Relaxed point defects in ZrGePt (F-43m)

Each is one defect in a periodic cell, named by the atoms that it adds and removes. Nearby atoms may have rearranged, and its site needn't be the most stable one. Unless it was free, the lattice is the bulk crystal's, which may come from another functional.

One interstitial He atom (Ge4HePt4Zr4), relaxed in r2SCAN with the lattice free:
13
Lattice="0 0 -6.1923 6.1923 0 0 6.1923 -6.1923 -6.1923" pbc="T T T"
Ge 6.218 -6.047 -9.255
Zr 9.335 -6.032 -9.241
Pt 4.688 -4.481 -7.689
He 7.784 -4.481 -7.689
Zr 6.232 -6.032 -6.138
Ge 9.349 -6.047 -6.124
Zr 3.143 -2.929 -6.138
Ge 6.218 -2.915 -6.124
Pt 7.784 -4.481 -4.593
Pt 4.688 -1.385 -4.593
Ge 3.157 -2.915 -3.063
Zr 6.232 -2.929 -3.049
Pt 1.591 -1.385 -1.497
